Relaxed structures from a DFT study of Mo at the (20-21)[1-210] symmetric tilt grain boundary in hcp Ru

They can include metastable forms and reference structures, such as a clean host or a free molecule. Learned potentials proposed many of the starting structures, and made any amorphous part.

A periodic cell (MoRu131), relaxed in r2SCAN with the first 18 atoms held:
132
Lattice="8.1123 0 0 -4.0562 8.8405 0 0 0 25.0707" pbc="T T T"
Ru 1.352 1.648 0
Ru 4.056 1.648 0
Ru 6.76 1.648 0
Ru -1.352 8.221 0
Ru 1.352 8.221 0
Ru 4.056 8.221 0
Ru -1.352 4.112 1.175
Ru 1.352 4.112 1.175
Ru 4.056 4.112 1.175
Ru -2.704 6.351 1.331
Ru 0 6.351 1.331
Ru 2.704 6.351 1.331
Ru -2.704 6.351 23.74
Ru 0 6.351 23.74
Ru 2.704 6.351 23.74
Ru -1.352 4.112 23.895
Ru 1.352 4.112 23.895
Ru 4.056 4.112 23.895
Ru 1.349 0.003 2.204
Ru 4.054 0.003 2.204
Ru 6.757 0.002 2.205
Ru 0 2.246 2.364
Ru 2.704 2.246 2.364
Ru 5.408 2.249 2.374
Ru -0.002 4.713 3.387
Ru 2.703 4.713 3.387
Ru 5.407 4.713 3.385
Ru -1.353 6.993 3.517
Ru 1.351 6.992 3.519
Ru 4.056 6.993 3.518
Ru -0.002 0.612 4.479
Ru 2.7 0.613 4.479
Ru 5.405 0.609 4.48
Ru 1.352 2.862 4.66
Ru 4.06 2.859 4.653
Ru 6.756 2.859 4.653
Ru -1.358 5.351 5.616
Ru 1.347 5.351 5.618
Ru 4.053 5.351 5.616
Ru -2.704 7.611 5.803
Ru 0.003 7.612 5.797
Ru 2.702 7.612 5.797
Ru 1.348 1.229 6.73
Ru 4.052 1.224 6.732
Ru 6.755 1.223 6.733
Ru 0.003 3.483 6.906
Ru 2.701 3.482 6.906
Ru 5.408 3.483 6.922
Ru -2.708 5.976 7.874
Ru -0.005 5.975 7.872
Ru 2.702 5.976 7.872
Ru -1.356 8.223 8.053
Ru 1.351 8.21 8.062
Ru 4.059 8.224 8.053
Ru -0.011 1.833 9.012
Ru 2.707 1.833 9.012
Ru 5.405 1.839 9.021
Ru -1.363 4.121 9.15
Mo 1.35 4.112 9.152
Ru 4.063 4.121 9.151
Ru -1.354 6.587 10.167
Ru 1.348 6.596 10.184
Ru 4.051 6.587 10.167
Ru 1.351 0.002 10.33
Ru -0.005 8.832 10.34
Ru 2.708 8.832 10.34
Ru 1.346 2.484 11.214
Ru 4.045 2.489 11.207
Ru 6.759 2.489 11.207
Ru -0.014 4.73 11.37
Ru 2.713 4.73 11.37
Ru 5.406 4.73 11.361
Ru -0.003 0.609 12.542
Ru 2.704 0.61 12.543
Ru 5.406 0.62 12.538
Ru -2.709 7.183 12.54
Ru -0.006 7.193 12.543
Ru 2.701 7.193 12.543
Ru 0.001 4.723 13.724
Ru 2.701 4.723 13.724
Ru 5.407 4.723 13.719
Ru 1.349 2.482 13.871
Ru 4.051 2.483 13.87
Ru 6.758 2.483 13.87
Ru -2.705 8.833 14.744
Ru 0 8.834 14.746
Ru 2.703 8.834 14.746
Ru -1.354 6.589 14.908
Ru 1.351 6.593 14.908
Ru 4.055 6.589 14.908
Ru -1.355 4.122 15.93
Ru 1.351 4.126 15.923
Ru 4.057 4.122 15.93
Ru -0.002 1.843 16.058
Ru 2.703 1.843 16.059
Ru 5.406 1.843 16.057
Ru -1.354 8.224 17.022
Ru 1.351 8.225 17.022
Ru 4.055 8.224 17.022
Ru -2.707 5.975 17.2
Ru -0.002 5.973 17.2
Ru 2.701 5.974 17.2
Ru 0.001 3.485 18.157
Ru 2.704 3.485 18.157
Ru 5.409 3.485 18.156
Ru 1.349 1.226 18.343
Ru 4.053 1.226 18.343
Ru 6.757 1.226 18.343
Ru -2.704 7.609 19.27
Ru 0.001 7.609 19.269
Ru 2.705 7.609 19.27
Ru -1.355 5.349 19.456
Ru 1.35 5.349 19.456
Ru 4.053 5.349 19.456
Ru 1.352 2.861 20.413
Ru 4.056 2.861 20.413
Ru 6.761 2.861 20.413
Ru -0.002 0.611 20.591
Ru 2.703 0.611 20.591
Ru 5.407 0.611 20.591
Ru -1.353 6.992 21.553
Ru 1.351 6.993 21.554
Ru 4.055 6.992 21.553
Ru -0.001 4.712 21.683
Ru 2.703 4.712 21.683
Ru 5.407 4.712 21.683
Ru -0.001 2.246 22.705
Ru 2.703 2.246 22.705
Ru 5.407 2.246 22.705
Ru 1.35 0.002 22.866
Ru 4.054 0.002 22.867
Ru 6.758 0.002 22.867

A slab (MoRu131), relaxed in r2SCAN with the first 18 atoms held:
132
Lattice="8.1123 0 0 -4.0562 8.8405 0 0 0 36.81" pbc="T T F"
Ru -2.703 6.355 17.641
Ru 0.001 6.355 17.641
Ru 2.705 6.355 17.641
Ru -1.351 4.115 17.792
Ru 1.353 4.115 17.792
Ru 4.057 4.115 17.792
Ru 1.353 1.653 18.969
Ru 4.057 1.653 18.969
Ru 6.761 1.653 18.969
Ru -1.351 8.226 18.97
Ru 1.353 8.226 18.97
Ru 4.057 8.226 18.97
Ru -1.351 4.113 20.148
Ru 1.353 4.113 20.148
Ru 4.057 4.113 20.148
Ru -2.703 6.352 20.296
Ru 0.001 6.352 20.296
Ru 2.705 6.352 20.296
Ru 0.001 0.597 6.502
Ru 2.705 0.597 6.502
Ru 5.409 0.597 6.502
Ru -2.706 7.224 6.694
Ru -0.002 7.224 6.694
Ru 2.702 7.224 6.694
Ru 0.002 4.715 7.568
Ru 2.706 4.715 7.568
Ru 5.41 4.715 7.568
Ru 1.355 2.494 7.721
Ru 4.059 2.494 7.721
Ru 6.764 2.494 7.721
Ru -2.704 8.826 8.639
Ru 0 8.826 8.639
Ru 2.704 8.826 8.639
Ru -1.354 6.585 8.838
Ru 1.351 6.585 8.838
Ru 4.055 6.585 8.838
Ru -1.352 4.136 9.763
Ru 1.353 4.136 9.763
Ru 4.057 4.136 9.763
Ru 0 1.866 9.946
Ru 2.704 1.866 9.946
Ru 5.408 1.866 9.946
Ru -1.351 8.227 10.924
Ru 1.353 8.227 10.924
Ru 4.057 8.227 10.924
Ru -2.704 5.962 11.106
Ru 0 5.962 11.106
Ru 2.704 5.962 11.106
Ru 0.002 3.49 12.048
Ru 2.706 3.49 12.048
Ru 5.41 3.49 12.048
Ru 1.351 1.235 12.228
Ru 4.055 1.235 12.228
Ru 6.759 1.235 12.228
Ru -2.703 7.614 13.176
Ru 0.001 7.614 13.176
Ru 2.705 7.614 13.176
Ru -1.354 5.352 13.356
Ru 1.35 5.352 13.356
Ru 4.054 5.352 13.356
Ru 1.353 2.867 14.298
Ru 4.057 2.867 14.297
Ru 6.761 2.867 14.298
Ru 0 0.617 14.487
Ru 2.704 0.617 14.487
Ru 5.408 0.617 14.487
Ru -1.352 6.998 15.449
Ru 1.352 6.998 15.449
Ru 4.056 6.998 15.449
Ru 0.001 4.715 15.584
Ru 2.705 4.715 15.584
Ru 5.409 4.715 15.584
Ru 0 2.251 16.598
Ru 2.705 2.251 16.598
Ru 5.409 2.251 16.598
Ru 1.351 0.008 16.763
Ru 4.055 0.008 16.762
Ru 6.759 0.008 16.762
Ru 1.351 0.005 21.171
Ru 4.056 0.005 21.172
Ru 6.758 0.005 21.172
Ru -0.001 2.249 21.341
Ru 2.705 2.249 21.341
Ru 5.408 2.251 21.348
Ru 0 4.718 22.357
Ru 2.705 4.718 22.357
Ru 5.409 4.718 22.356
Ru -1.352 6.998 22.491
Ru 1.352 6.997 22.493
Ru 4.057 6.997 22.491
Ru 0 0.613 23.451
Ru 2.703 0.613 23.451
Ru 5.407 0.609 23.451
Ru 1.353 2.865 23.627
Ru 4.06 2.863 23.625
Ru 6.759 2.863 23.625
Ru 1.351 5.348 24.591
Ru -1.354 5.351 24.588
Ru 4.055 5.351 24.588
Ru -2.703 7.607 24.767
Ru 0.003 7.608 24.763
Ru 2.704 7.609 24.763
Ru 1.352 1.235 25.695
Ru 4.059 1.226 25.7
Ru 6.756 1.226 25.7
Ru 0 3.49 25.873
Ru 2.704 3.491 25.873
Ru 5.408 3.491 25.886
Ru -2.704 5.974 26.869
Ru -0.006 5.974 26.87
Ru 2.709 5.975 26.87
Ru -1.356 8.242 27.045
Ru 4.061 8.242 27.044
Ru 1.353 8.223 27.053
Ru 5.407 1.842 27.966
Ru -0.004 1.851 27.969
Ru 2.706 1.851 27.97
Ru -1.352 4.092 28.186
Mo 1.352 4.085 28.211
Ru 4.056 4.092 28.186
Ru -1.349 6.597 29.092
Ru 1.356 6.601 29.115
Ru 4.061 6.597 29.091
Ru -2.702 8.824 29.239
Ru 0 8.816 29.242
Ru 2.707 8.816 29.242
Ru 1.351 2.461 30.142
Ru 4.055 2.483 30.116
Ru 6.758 2.482 30.117
Ru -0.015 4.699 30.33
Ru 2.72 4.701 30.33
Ru 5.409 4.701 30.311

A slab (MoRu131), relaxed in r2SCAN with the first 18 atoms held:
132
Lattice="8.1123 0 0 -4.0562 8.8405 0 0 0 36.81" pbc="T T F"
Ru -2.703 6.355 17.641
Ru 0.001 6.355 17.641
Ru 2.705 6.355 17.641
Ru -1.351 4.115 17.792
Ru 1.353 4.115 17.792
Ru 4.057 4.115 17.792
Ru 1.353 1.653 18.969
Ru 4.057 1.653 18.969
Ru 6.761 1.653 18.969
Ru -1.351 8.226 18.97
Ru 1.353 8.226 18.97
Ru 4.057 8.226 18.97
Ru -1.351 4.113 20.148
Ru 1.353 4.113 20.148
Ru 4.057 4.113 20.148
Ru -2.703 6.352 20.296
Ru 0.001 6.352 20.296
Ru 2.705 6.352 20.296
Ru 0.001 0.594 6.502
Ru 2.705 0.595 6.502
Ru 5.409 0.595 6.502
Ru -2.705 7.222 6.694
Ru -0.001 7.222 6.694
Ru 2.703 7.222 6.694
Ru 0.003 4.713 7.568
Ru 2.707 4.712 7.568
Ru 5.411 4.713 7.568
Ru 1.356 2.491 7.722
Ru 4.06 2.491 7.722
Ru 6.764 2.491 7.722
Ru -2.704 8.824 8.64
Ru 0.001 8.824 8.64
Ru 2.705 8.824 8.64
Ru -1.353 6.583 8.838
Ru 1.351 6.583 8.838
Ru 4.055 6.583 8.838
Ru -1.351 4.134 9.763
Ru 1.353 4.134 9.763
Ru 4.057 4.134 9.763
Ru 0 1.864 9.946
Ru 2.704 1.864 9.946
Ru 5.409 1.864 9.946
Ru -1.351 8.225 10.924
Ru 1.353 8.225 10.924
Ru 4.057 8.226 10.924
Ru -2.704 5.96 11.106
Ru 0 5.96 11.106
Ru 2.705 5.96 11.106
Ru 0.002 3.488 12.049
Ru 2.706 3.488 12.049
Ru 5.41 3.488 12.049
Ru 1.351 1.234 12.228
Ru 4.055 1.234 12.228
Ru 6.759 1.234 12.228
Ru -2.703 7.612 13.176
Ru 0.001 7.612 13.176
Ru 2.705 7.612 13.176
Ru -1.354 5.351 13.356
Ru 1.35 5.351 13.356
Ru 4.054 5.351 13.356
Ru 1.353 2.866 14.298
Ru 4.057 2.866 14.298
Ru 6.761 2.866 14.298
Ru 0 0.616 14.487
Ru 2.704 0.616 14.487
Ru 5.408 0.616 14.487
Ru -1.352 6.997 15.449
Ru 1.352 6.997 15.449
Ru 4.056 6.997 15.449
Ru 0.001 4.714 15.584
Ru 2.705 4.714 15.584
Ru 5.409 4.714 15.584
Ru 0 2.251 16.598
Ru 2.705 2.251 16.598
Ru 5.408 2.251 16.598
Ru 1.351 0.007 16.762
Ru 4.055 0.007 16.763
Ru 6.759 0.007 16.762
Ru 1.352 0.004 21.169
Ru 4.055 0.007 21.175
Ru 6.759 0.004 21.17
Ru 0 2.25 21.345
Ru 2.705 2.25 21.34
Ru 5.408 2.25 21.34
Ru 0.001 4.72 22.357
Ru 2.704 4.717 22.357
Ru 5.409 4.717 22.356
Ru -1.351 6.997 22.49
Ru 1.352 6.996 22.489
Ru 4.057 6.996 22.494
Ru 2.703 0.611 23.447
Ru 5.408 0.61 23.446
Ru -0.001 0.612 23.453
Ru 1.352 2.865 23.628
Ru 4.057 2.862 23.628
Ru 6.762 2.865 23.628
Ru 4.055 5.349 24.59
Ru -1.358 5.354 24.586
Ru 1.355 5.355 24.586
Ru -2.703 7.604 24.769
Ru 0.001 7.604 24.77
Ru 2.705 7.604 24.77
Ru 1.362 1.226 25.694
Ru 4.056 1.226 25.701
Ru 6.749 1.226 25.694
Ru 0 3.492 25.882
Ru 2.701 3.491 25.883
Ru 5.411 3.491 25.883
Ru -2.699 5.968 26.861
Ru 0 5.965 26.872
Ru 2.699 5.968 26.861
Ru 4.057 8.235 27.042
Ru -1.354 8.243 27.051
Ru 1.355 8.244 27.051
Mo -0.001 1.841 27.988
Ru 2.71 1.855 27.967
Ru 5.399 1.856 27.967
Ru -1.357 4.105 28.181
Ru 1.356 4.106 28.181
Ru 4.055 4.102 28.176
Ru -1.344 6.605 29.086
Ru 1.35 6.604 29.086
Ru 4.059 6.617 29.09
Ru 0.002 8.826 29.247
Ru -2.696 8.827 29.265
Ru 2.7 8.827 29.264
Ru 1.349 2.493 30.137
Ru 4.055 2.491 30.113
Ru 6.759 2.494 30.137
Ru 0 4.688 30.313
Ru 2.712 4.733 30.31
Ru 5.399 4.734 30.309

A slab (MoRu131), relaxed in r2SCAN with the first 18 atoms held:
132
Lattice="8.1123 0 0 -4.0562 8.8405 0 0 0 36.81" pbc="T T F"
Ru -2.703 6.355 17.641
Ru 0.001 6.355 17.641
Ru 2.705 6.355 17.641
Ru -1.351 4.115 17.792
Ru 1.353 4.115 17.792
Ru 4.057 4.115 17.792
Ru 1.353 1.653 18.969
Ru 4.057 1.653 18.969
Ru 6.761 1.653 18.969
Ru -1.351 8.226 18.97
Ru 1.353 8.226 18.97
Ru 4.057 8.226 18.97
Ru -1.351 4.113 20.148
Ru 1.353 4.113 20.148
Ru 4.057 4.113 20.148
Ru -2.703 6.352 20.296
Ru 0.001 6.352 20.296
Ru 2.705 6.352 20.296
Ru 0.002 0.582 6.498
Ru 2.706 0.582 6.498
Ru 5.41 0.582 6.498
Ru -2.704 7.209 6.691
Ru 0 7.209 6.691
Ru 2.704 7.209 6.691
Ru 0.004 4.7 7.565
Ru 2.708 4.7 7.565
Ru 5.412 4.7 7.565
Ru 1.357 2.479 7.718
Ru 4.061 2.479 7.718
Ru 6.765 2.479 7.718
Ru -2.703 8.812 8.637
Ru 0.002 8.812 8.637
Ru 2.706 8.812 8.637
Ru -1.352 6.571 8.835
Ru 1.352 6.571 8.835
Ru 4.056 6.571 8.835
Ru -1.35 4.122 9.761
Ru 1.354 4.122 9.761
Ru 4.058 4.122 9.761
Ru 0.001 1.853 9.944
Ru 2.706 1.853 9.944
Ru 5.41 1.853 9.944
Ru -1.35 8.215 10.922
Ru 1.354 8.215 10.922
Ru 4.058 8.215 10.922
Ru 2.705 5.95 11.104
Ru -2.703 5.95 11.103
Ru 0.001 5.95 11.104
Ru 0.003 3.479 12.047
Ru 2.707 3.479 12.047
Ru 5.411 3.479 12.047
Ru 1.352 1.225 12.226
Ru 4.056 1.225 12.226
Ru 6.76 1.225 12.226
Ru -2.702 7.605 13.175
Ru 0.002 7.605 13.175
Ru 2.706 7.605 13.175
Ru -1.353 5.343 13.355
Ru 1.351 5.344 13.355
Ru 4.055 5.344 13.355
Ru 1.354 2.86 14.297
Ru 4.058 2.86 14.297
Ru 6.762 2.86 14.297
Ru 0 0.61 14.485
Ru 2.705 0.61 14.486
Ru 5.409 0.61 14.486
Ru -1.352 6.993 15.448
Ru 1.353 6.993 15.448
Ru 4.057 6.993 15.448
Ru 0.001 4.71 15.582
Ru 2.705 4.71 15.582
Ru 5.409 4.71 15.584
Ru 0.001 2.248 16.598
Ru 2.705 2.248 16.598
Ru 5.409 2.248 16.598
Ru 1.351 0.005 16.761
Ru 4.055 0.005 16.761
Ru 6.76 0.005 16.761
Ru 1.351 0.004 21.172
Ru 4.055 0.004 21.172
Ru 6.759 0.004 21.172
Ru 0 2.249 21.344
Ru 2.704 2.249 21.344
Ru 5.408 2.25 21.347
Ru -0.001 4.717 22.356
Ru 2.706 4.717 22.356
Ru 5.409 4.721 22.363
Ru -1.352 7 22.491
Ru 1.352 6.997 22.495
Ru 4.056 7 22.491
Ru -0.001 0.611 23.454
Ru 2.703 0.611 23.454
Ru 5.407 0.614 23.456
Ru 1.353 2.863 23.63
Ru 4.057 2.862 23.625
Ru 6.761 2.862 23.625
Ru -1.358 5.346 24.58
Ru 1.35 5.349 24.59
Ru 4.059 5.347 24.58
Ru -2.703 7.604 24.768
Ru 0.001 7.604 24.771
Ru 2.704 7.604 24.771
Ru 1.351 1.225 25.703
Ru 4.053 1.236 25.7
Ru 6.761 1.236 25.7
Ru 0 3.493 25.886
Ru 2.703 3.493 25.886
Ru 5.408 3.493 25.886
Ru -2.705 5.965 26.865
Ru -0.012 5.967 26.864
Ru 2.714 5.966 26.864
Ru -1.347 8.232 27.052
Ru 1.352 8.226 27.056
Ru 4.05 8.232 27.053
Ru 5.406 1.846 27.974
Ru -0.004 1.858 27.965
Ru 2.704 1.858 27.964
Ru -1.356 4.1 28.177
Ru 1.351 4.101 28.183
Ru 4.058 4.099 28.176
Ru -1.351 6.605 29.104
Mo 1.356 6.594 29.105
Ru 4.06 6.604 29.105
Ru 6.772 0.004 29.25
Ru -2.704 8.827 29.239
Ru 4.044 0.003 29.251
Ru 1.35 2.486 30.117
Ru 4.056 2.489 30.123
Ru 6.757 2.488 30.123
Ru -0.01 4.694 30.335
Ru 2.711 4.694 30.335
Ru 5.408 4.697 30.315

A slab (MoRu131), relaxed in r2SCAN with the first 18 atoms held:
132
Lattice="8.1123 0 0 -4.0562 8.8405 0 0 0 36.81" pbc="T T F"
Ru -2.703 6.355 17.641
Ru 0.001 6.355 17.641
Ru 2.705 6.355 17.641
Ru -1.351 4.115 17.792
Ru 1.353 4.115 17.792
Ru 4.057 4.115 17.792
Ru 1.353 1.653 18.969
Ru 4.057 1.653 18.969
Ru 6.761 1.653 18.969
Ru -1.351 8.226 18.97
Ru 1.353 8.226 18.97
Ru 4.057 8.226 18.97
Ru -1.351 4.113 20.148
Ru 1.353 4.113 20.148
Ru 4.057 4.113 20.148
Ru -2.703 6.352 20.296
Ru 0.001 6.352 20.296
Ru 2.705 6.352 20.296
Ru 0.001 0.606 6.504
Ru 2.7 0.601 6.492
Ru 5.415 0.602 6.493
Ru -2.705 7.214 6.683
Mo 0.002 7.19 6.666
Ru 2.705 7.215 6.683
Ru 0.001 4.714 7.571
Ru 2.699 4.716 7.558
Ru 5.417 4.715 7.558
Ru 1.357 2.493 7.726
Ru 4.059 2.48 7.721
Ru 6.763 2.493 7.725
Ru -2.702 8.817 8.63
Ru 0 8.804 8.63
Ru 2.704 8.817 8.63
Ru -1.36 6.583 8.842
Ru 1.359 6.583 8.843
Ru 4.056 6.568 8.841
Ru -1.354 4.126 9.766
Ru 1.356 4.126 9.766
Ru 4.056 4.121 9.763
Ru 0.001 1.855 9.943
Ru 2.701 1.873 9.948
Ru 5.413 1.873 9.948
Ru -1.351 8.224 10.921
Ru 1.353 8.224 10.921
Ru 4.057 8.223 10.924
Ru -2.708 5.957 11.112
Ru 0.001 5.958 11.104
Ru 2.71 5.958 11.112
Ru 0.002 3.487 12.049
Ru 2.705 3.486 12.052
Ru 5.411 3.486 12.052
Ru 1.351 1.233 12.228
Ru 4.055 1.234 12.227
Ru 6.759 1.232 12.227
Ru -2.703 7.614 13.178
Ru 0.001 7.613 13.174
Ru 2.705 7.614 13.178
Ru -1.355 5.351 13.358
Ru 1.351 5.351 13.358
Ru 4.055 5.352 13.351
Ru 1.353 2.865 14.298
Ru 4.057 2.867 14.297
Ru 6.762 2.865 14.298
Ru 0 0.615 14.487
Ru 2.705 0.615 14.486
Ru 5.408 0.615 14.487
Ru -1.352 6.997 15.449
Ru 1.352 6.997 15.449
Ru 4.056 6.996 15.447
Ru 0.001 4.713 15.585
Ru 2.703 4.713 15.585
Ru 5.411 4.713 15.585
Ru 0 2.249 16.599
Ru 2.704 2.25 16.599
Ru 5.409 2.25 16.599
Ru 1.351 0.007 16.763
Ru 4.055 0.007 16.763
Ru 6.759 0.007 16.763
Ru 1.351 0.005 21.171
Ru 4.055 0.005 21.171
Ru 6.759 0.005 21.171
Ru 0 2.249 21.343
Ru 2.704 2.249 21.343
Ru 5.408 2.249 21.343
Ru 0.001 4.718 22.356
Ru 2.705 4.718 22.356
Ru 5.409 4.718 22.356
Ru -1.352 6.998 22.491
Ru 1.352 6.998 22.491
Ru 4.056 6.998 22.491
Ru -0.001 0.612 23.451
Ru 2.704 0.612 23.451
Ru 5.408 0.612 23.451
Ru 1.353 2.864 23.625
Ru 4.057 2.864 23.625
Ru 6.761 2.864 23.625
Ru -1.353 5.351 24.586
Ru 1.351 5.351 24.586
Ru 4.055 5.351 24.586
Ru -2.703 7.605 24.767
Ru 0.001 7.605 24.767
Ru 2.705 7.605 24.767
Ru 1.352 1.231 25.695
Ru 4.056 1.231 25.695
Ru 6.76 1.231 25.695
Ru 0 3.495 25.88
Ru 2.704 3.495 25.88
Ru 5.409 3.495 25.88
Ru -2.704 5.972 26.866
Ru 0 5.972 26.866
Ru 2.704 5.972 26.866
Ru -1.351 8.244 27.045
Ru 1.353 8.244 27.045
Ru 4.057 8.244 27.045
Ru -0.001 1.856 27.967
Ru 2.703 1.856 27.967
Ru 5.407 1.856 27.967
Ru -1.352 4.096 28.168
Ru 1.352 4.096 28.168
Ru 4.056 4.096 28.168
Ru -1.348 6.604 29.09
Ru 1.356 6.604 29.09
Ru 4.06 6.604 29.09
Ru -2.702 8.825 29.238
Ru 0.002 8.825 29.238
Ru 2.707 8.825 29.238
Ru 1.35 2.49 30.112
Ru 4.054 2.49 30.112
Ru 6.759 2.49 30.112
Ru 0 4.704 30.304
Ru 2.704 4.704 30.304
Ru 5.409 4.704 30.304
